Relaxed structures from a DFT study of these cases:
- perovskite CaTiO3 with 6 La for Ca and 6 Al for Ti in 8 formula units; one quasi-random cell, stress-free
- perovskite LaAlO3; stress-free

They can include metastable forms, forms that only their symmetry keeps from distorting, and reference structures, such as a clean host or a free molecule. Many lattices were held, and may come from another functional. Learned potentials proposed many of the starting structures, and made any amorphous part.

A crystal, started in the perovskite structure (Al3CaLa3TiO12), loosely relaxed in PBEsol with the lattice free:
{"group": "Ama2", "cell": {"a": 7.562, "b": 10.783, "c": 10.705}, "sites": [["Al", "4a", 0, 0, 0.7489], ["Al", "8c", 0.0005, 0.2532, 0.4956], ["Ca", "4b", 0.25, 0.0024, 0.9841], ["La", "4b", 0.25, 0.0001, 0.4998], ["La", "4b", 0.25, 0.239, 0.7467], ["La", "4b", 0.25, 0.2583, 0.2487], ["O", "4b", 0.25, 0.2778, 0.9872], ["O", "4b", 0.25, 0.2791, 0.5052], ["O", "4b", 0.25, 0.4633, 0.7511], ["O", "4b", 0.25, 0.4844, 0.2445], ["O", "8c", 0.017, 0.1253, 0.6209], ["O", "8c", 0.0193, 0.1263, 0.8692], ["O", "8c", 0.0365, 0.126, 0.3725], ["O", "8c", 0.0405, 0.1259, 0.1206], ["Ti", "4a", 0, 0, 0.2391]]}

A crystal, started in the perovskite structure (Al3CaLa3TiO12), relaxed in PBEsol with the lattice free:
{"group": "Amm2", "cell": {"a": 7.563, "b": 10.733, "c": 10.751}, "sites": [["Al", "4c", 0.2497, 0, 0.7485], ["Al", "8f", 0.2505, 0.2479, 0.9936], ["Ca", "2a", 0, 0, 0.987], ["Ca", "2b", 0.5, 0, 0.9776], ["La", "2a", 0, 0, 0.5039], ["La", "2b", 0.5, 0, 0.5], ["La", "4d", 0, 0.2423, 0.746], ["La", "4e", 0.5, 0.2428, 0.7452], ["O", "2a", 0, 0, 0.2808], ["O", "2a", 0, 0, 0.7606], ["O", "2b", 0.5, 0, 0.2017], ["O", "2b", 0.5, 0, 0.7286], ["O", "4d", 0, 0.2365, 0.4682], ["O", "4e", 0.5, 0.2429, 0.0207], ["O", "8f", 0.2093, 0.128, 0.1189], ["O", "8f", 0.2341, 0.1243, 0.6193], ["O", "8f", 0.2677, 0.1266, 0.8683], ["O", "8f", 0.287, 0.1255, 0.3689], ["Ti", "4c", 0.2497, 0, 0.2364]]}

A crystal, started in the perovskite structure (Al3CaLa3TiO12), relaxed in r2SCAN+rVV10 with the lattice free:
{"group": "Amm2", "cell": {"a": 7.573, "b": 10.743, "c": 10.753}, "sites": [["Al", "4c", 0.2498, 0, 0.7487], ["Al", "8f", 0.2505, 0.2474, 0.9935], ["Ca", "2a", 0, 0, 0.9853], ["Ca", "2b", 0.5, 0, 0.9783], ["La", "2a", 0, 0, 0.5037], ["La", "2b", 0.5, 0, 0.5005], ["La", "4d", 0, 0.2423, 0.7464], ["La", "4e", 0.5, 0.2427, 0.7449], ["O", "2a", 0, 0, 0.2785], ["O", "2a", 0, 0, 0.757], ["O", "2b", 0.5, 0, 0.2046], ["O", "2b", 0.5, 0, 0.7321], ["O", "4d", 0, 0.2371, 0.4714], ["O", "4e", 0.5, 0.2415, 0.0174], ["O", "8f", 0.2124, 0.1279, 0.1185], ["O", "8f", 0.2378, 0.1245, 0.6194], ["O", "8f", 0.2636, 0.1262, 0.8685], ["O", "8f", 0.2837, 0.1261, 0.3692], ["Ti", "4c", 0.2495, 0, 0.236]]}

A crystal, started in the perovskite structure (Al3CaLa3TiO12), relaxed in LDA with the lattice free:
{"group": "Amm2", "cell": {"a": 7.499, "b": 10.644, "c": 10.663}, "sites": [["Al", "4c", 0.2497, 0, 0.7486], ["Al", "8f", 0.2505, 0.2477, 0.9936], ["Ca", "2a", 0, 0, 0.9864], ["Ca", "2b", 0.5, 0, 0.9771], ["La", "2a", 0, 0, 0.504], ["La", "2b", 0.5, 0, 0.5006], ["La", "4d", 0, 0.2424, 0.7462], ["La", "4e", 0.5, 0.2429, 0.745], ["O", "2a", 0, 0, 0.2806], ["O", "2a", 0, 0, 0.7588], ["O", "2b", 0.5, 0, 0.2013], ["O", "2b", 0.5, 0, 0.7309], ["O", "4d", 0, 0.2357, 0.4694], ["O", "4e", 0.5, 0.2414, 0.0194], ["O", "8f", 0.209, 0.128, 0.1186], ["O", "8f", 0.2366, 0.1244, 0.6193], ["O", "8f", 0.2655, 0.1264, 0.8685], ["O", "8f", 0.2864, 0.1257, 0.369], ["Ti", "4c", 0.2496, 0, 0.2362]]}
